Relaxed crystal structures

Sc4Mg3Ag3 (P63/mmc), relaxed in r2SCAN:
{"group": "P6_3/mmc", "cell": {"a": 9.303, "c": 5.652}, "sites": [["Sc", "2c", "1/3", "2/3", 0.25], ["Sc", "6h", 0.122, 0.244, 0.25], ["Mg", "6h", 0.7783, 0.5566, 0.25], ["Ag", "6g", 0.5, 0, 0]]}

Sc4Mg3Ag3 (P4/mmm), relaxed in r2SCAN:
{"group": "P4/mmm", "cell": {"a": 3.48, "c": 17.244}, "sites": [["Mg", "1a", 0, 0, 0], ["Ag", "2h", 0.5, 0.5, 0.0976], ["Sc", "2g", 0, 0, 0.1879], ["Mg", "2h", 0.5, 0.5, 0.2958], ["Sc", "2g", 0, 0, 0.4046], ["Ag", "1d", 0.5, 0.5, 0.5]]}

Sc4Mg3Ag3 (P4/mmm), relaxed in r2SCAN:
{"group": "P4/mmm", "cell": {"a": 3.392, "c": 18.426}, "sites": [["Mg", "1a", 0, 0, 0], ["Mg", "2h", 0.5, 0.5, 0.1051], ["Sc", "2g", 0, 0, 0.221], ["Ag", "2h", 0.5, 0.5, 0.3131], ["Sc", "2g", 0, 0, 0.4065], ["Ag", "1d", 0.5, 0.5, 0.5]]}

Sc4Mg3Ag3 (Cmmm), relaxed in r2SCAN:
{"group": "Cmmm", "cell": {"a": 4.897, "b": 24.304, "c": 3.502}, "sites": [["Mg", "2a", 0, 0, 0], ["Ag", "2c", 0.5, 0, 0.5], ["Sc", "4i", 0, 0.4047, 0], ["Ag", "4j", 0, 0.0992, 0.5], ["Sc", "4i", 0, 0.1923, 0], ["Mg", "4j", 0, 0.2975, 0.5]]}

Sc4Mg3Ag3 (R-3m), relaxed in r2SCAN:
{"group": "R-3m", "cell": {"a": 4.885, "c": 30.015}, "sites": [["Mg", "3a", 0, 0, 0], ["Mg", "6c", 0, 0, 0.097], ["Sc", "6c", 0, 0, 0.1985], ["Ag", "6c", 0, 0, 0.293], ["Sc", "6c", 0, 0, 0.3931], ["Ag", "3b", 0, 0, 0.5]]}

Sc4Mg3Ag3 (P4/nmm), relaxed in r2SCAN:
{"group": "P4/nmm", "origin": 1, "cell": {"a": 4.865, "c": 17.624}, "sites": [["Ag", "2a", 0, 0, 0], ["Sc", "2c", 0, 0.5, 0.0917], ["Mg", "2c", 0, 0.5, 0.9066], ["Ag", "4f", 0, 0, 0.1898], ["Sc", "2c", 0, 0.5, 0.2821], ["Sc", "2c", 0, 0.5, 0.7219], ["Mg", "4f", 0, 0, 0.392], ["Sc", "2c", 0, 0.5, 0.501]]}

Sc4Mg3Ag3 (P4mm), relaxed in r2SCAN:
{"group": "P4mm", "cell": {"a": 4.888, "c": 17.502}, "sites": [["Sc", "1a", 0, 0, -0.0028], ["Sc", "1b", 0.5, 0.5, 0], ["Ag", "2c", 0.5, 0, 0.0899], ["Sc", "1a", 0, 0, 0.1876], ["Sc", "1b", 0.5, 0.5, 0.1912], ["Ag", "2c", 0.5, 0, 0.2863], ["Sc", "1a", 0, 0, 0.378], ["Sc", "1b", 0.5, 0.5, 0.3841], ["Ag", "2c", 0.5, 0, 0.4771], ["Sc", "1a", 0, 0, 0.5656], ["Mg", "1b", 0.5, 0.5, 0.5695], ["Mg", "2c", 0.5, 0, 0.6754], ["Mg", "1a", 0, 0, 0.7798], ["Sc", "1b", 0.5, 0.5, 0.7816], ["Mg", "2c", 0.5, 0, 0.8861]]}

Sc4Mg3Ag3 (P4mm), relaxed in r2SCAN:
{"group": "P4mm", "cell": {"a": 4.914, "c": 17.271}, "sites": [["Ag", "2c", 0.5, 0, 0], ["Sc", "1a", 0, 0, 0.0955], ["Sc", "1b", 0.5, 0.5, 0.102], ["Ag", "2c", 0.5, 0, 0.1959], ["Sc", "1a", 0, 0, 0.2853], ["Mg", "1b", 0.5, 0.5, 0.2884], ["Mg", "2c", 0.5, 0, 0.3944], ["Mg", "1a", 0, 0, 0.5], ["Sc", "1b", 0.5, 0.5, 0.5035], ["Ag", "2c", 0.5, 0, 0.5952], ["Sc", "1a", 0, 0, 0.6854], ["Sc", "1b", 0.5, 0.5, 0.6911], ["Mg", "2c", 0.5, 0, 0.7973], ["Sc", "1a", 0, 0, 0.9047], ["Sc", "1b", 0.5, 0.5, 0.9088]]}

Sc4Mg3Ag3 (P4mm), relaxed in r2SCAN:
{"group": "P4mm", "cell": {"a": 4.885, "c": 69.959}, "sites": [["Sc", "1a", 0, 0, -0.0007], ["Sc", "1b", 0.5, 0.5, 0], ["Ag", "2c", 0.5, 0, 0.0227], ["Ag", "2c", 0.5, 0, 0.0716], ["Ag", "2c", 0.5, 0, 0.1196], ["Ag", "2c", 0.5, 0, 0.1678], ["Ag", "2c", 0.5, 0, 0.2161], ["Ag", "2c", 0.5, 0, 0.2643], ["Ag", "2c", 0.5, 0, 0.3125], ["Ag", "2c", 0.5, 0, 0.3607], ["Ag", "2c", 0.5, 0, 0.409], ["Ag", "2c", 0.5, 0, 0.4569], ["Ag", "2c", 0.5, 0, 0.5054], ["Ag", "2c", 0.5, 0, 0.5534], ["Sc", "1a", 0, 0, 0.0472], ["Sc", "1b", 0.5, 0.5, 0.0477], ["Sc", "1a", 0, 0, 0.0956], ["Sc", "1b", 0.5, 0.5, 0.0957], ["Sc", "1a", 0, 0, 0.1437], ["Sc", "1b", 0.5, 0.5, 0.1438], ["Sc", "1a", 0, 0, 0.192], ["Sc", "1b", 0.5, 0.5, 0.192], ["Sc", "1a", 0, 0, 0.2402], ["Sc", "1b", 0.5, 0.5, 0.2402], ["Sc", "1a", 0, 0, 0.2884], ["Sc", "1b", 0.5, 0.5, 0.2884], ["Sc", "1a", 0, 0, 0.3366], ["Sc", "1b", 0.5, 0.5, 0.3366], ["Sc", "1a", 0, 0, 0.3848], ["Sc", "1b", 0.5, 0.5, 0.3848], ["Sc", "1a", 0, 0, 0.4329], ["Sc", "1b", 0.5, 0.5, 0.433], ["Sc", "1a", 0, 0, 0.4809], ["Sc", "1b", 0.5, 0.5, 0.4815], ["Sc", "1a", 0, 0, 0.5286], ["Sc", "1b", 0.5, 0.5, 0.5299], ["Sc", "1a", 0, 0, 0.5755], ["Mg", "1b", 0.5, 0.5, 0.5763], ["Mg", "2c", 0.5, 0, 0.6028], ["Mg", "2c", 0.5, 0, 0.6555], ["Mg", "2c", 0.5, 0, 0.7082], ["Mg", "2c", 0.5, 0, 0.7608], ["Mg", "2c", 0.5, 0, 0.8134], ["Mg", "2c", 0.5, 0, 0.866], ["Mg", "2c", 0.5, 0, 0.9187], ["Mg", "2c", 0.5, 0, 0.9715], ["Mg", "1a", 0, 0, 0.6292], ["Sc", "1b", 0.5, 0.5, 0.6292], ["Sc", "1a", 0, 0, 0.6819], ["Mg", "1b", 0.5, 0.5, 0.6818], ["Mg", "1a", 0, 0, 0.7345], ["Sc", "1b", 0.5, 0.5, 0.7344], ["Sc", "1a", 0, 0, 0.7871], ["Mg", "1b", 0.5, 0.5, 0.7871], ["Mg", "1a", 0, 0, 0.8397], ["Sc", "1b", 0.5, 0.5, 0.8398], ["Sc", "1a", 0, 0, 0.8922], ["Mg", "1b", 0.5, 0.5, 0.8923], ["Mg", "1a", 0, 0, 0.9448], ["Sc", "1b", 0.5, 0.5, 0.9453]]}

Sc4Mg3Ag3 (P4mm), relaxed in r2SCAN:
{"group": "P4mm", "cell": {"a": 4.859, "c": 17.796}, "sites": [["Sc", "1a", 0, 0, 0], ["Sc", "1b", 0.5, 0.5, -0.0007], ["Ag", "2c", 0.5, 0, 0.091], ["Sc", "1a", 0, 0, 0.1885], ["Sc", "1b", 0.5, 0.5, 0.1896], ["Ag", "2c", 0.5, 0, 0.284], ["Sc", "1a", 0, 0, 0.3761], ["Sc", "1b", 0.5, 0.5, 0.3821], ["Ag", "2c", 0.5, 0, 0.475], ["Sc", "1a", 0, 0, 0.563], ["Mg", "1b", 0.5, 0.5, 0.5643], ["Mg", "2c", 0.5, 0, 0.6751], ["Sc", "1a", 0, 0, 0.7832], ["Mg", "1b", 0.5, 0.5, 0.7834], ["Mg", "2c", 0.5, 0, 0.8879]]}

Sc4Mg3Ag3 (P4/mmm), relaxed in r2SCAN:
{"group": "P4/mmm", "cell": {"a": 3.439, "c": 17.725}, "sites": [["Mg", "1a", 0, 0, 0], ["Mg", "2h", 0.5, 0.5, 0.1065], ["Ag", "2g", 0, 0, 0.1932], ["Sc", "2h", 0.5, 0.5, 0.2859], ["Sc", "2g", 0, 0, 0.4053], ["Ag", "1d", 0.5, 0.5, 0.5]]}

Sc4Mg3Ag3 (Pmm2), relaxed in r2SCAN:
{"group": "Pmm2", "cell": {"a": 4.796, "b": 4.793, "c": 18.386}, "sites": [["Ag", "1b", 0, 0.5, 0.0018], ["Ag", "1c", 0.5, 0, 0], ["Sc", "1a", 0, 0, 0.0941], ["Sc", "1d", 0.5, 0.5, 0.0922], ["Sc", "1b", 0, 0.5, 0.2108], ["Sc", "1c", 0.5, 0, 0.2159], ["Ag", "1a", 0, 0, 0.3059], ["Ag", "1d", 0.5, 0.5, 0.3071], ["Sc", "1b", 0, 0.5, 0.3938], ["Mg", "1c", 0.5, 0, 0.3961], ["Mg", "1a", 0, 0, 0.5091], ["Mg", "1d", 0.5, 0.5, 0.5053], ["Mg", "1b", 0, 0.5, 0.6091], ["Mg", "1c", 0.5, 0, 0.6127], ["Sc", "1a", 0, 0, 0.7235], ["Mg", "1d", 0.5, 0.5, 0.7211], ["Ag", "1b", 0, 0.5, 0.8097], ["Ag", "1c", 0.5, 0, 0.8088], ["Sc", "1a", 0, 0, 0.9076], ["Sc", "1d", 0.5, 0.5, 0.9011]]}

Sc4Mg3Ag3 (Amm2), relaxed in r2SCAN:
{"group": "Amm2", "cell": {"a": 3.518, "b": 11.002, "c": 11.213}, "sites": [["Sc", "2a", 0, 0, 0], ["Sc", "2a", 0, 0, 0.3164], ["Sc", "4d", 0, 0.1733, 0.6243], ["Mg", "2b", 0.5, 0, 0.7747], ["Mg", "4e", 0.5, 0.2479, 0.8888], ["Ag", "2b", 0.5, 0, 0.5164], ["Ag", "4e", 0.5, 0.131, 0.1522]]}

Sc4Mg3Ag3 (P21/m), relaxed in r2SCAN:
{"group": "P2_1/m", "cell": {"a": 6.01, "b": 4.832, "c": 14.428, "beta": 97.62}, "sites": [["Sc", "2e", 0.0718, 0.25, 0.1591], ["Sc", "2e", 0.2765, 0.25, 0.7497], ["Sc", "2e", 0.6437, 0.25, 0.9422], ["Sc", "2e", 0.7063, 0.25, 0.5476], ["Mg", "2e", 0.1453, 0.25, 0.9484], ["Mg", "2e", 0.4666, 0.25, 0.334], ["Mg", "2e", 0.9777, 0.25, 0.3696], ["Ag", "2e", 0.233, 0.25, 0.5529], ["Ag", "2e", 0.5878, 0.25, 0.1361], ["Ag", "2e", 0.7958, 0.25, 0.7476]]}

ScMgAg (Pnma), relaxed in r2SCAN:
{"group": "Pnma", "cell": {"a": 5.92, "b": 4.802, "c": 8.564}, "sites": [["Mg", "4c", 0.0202, 0.25, 0.7271], ["Sc", "4c", 0.1973, 0.25, 0.0786], ["Ag", "4c", 0.7154, 0.25, 0.09]]}
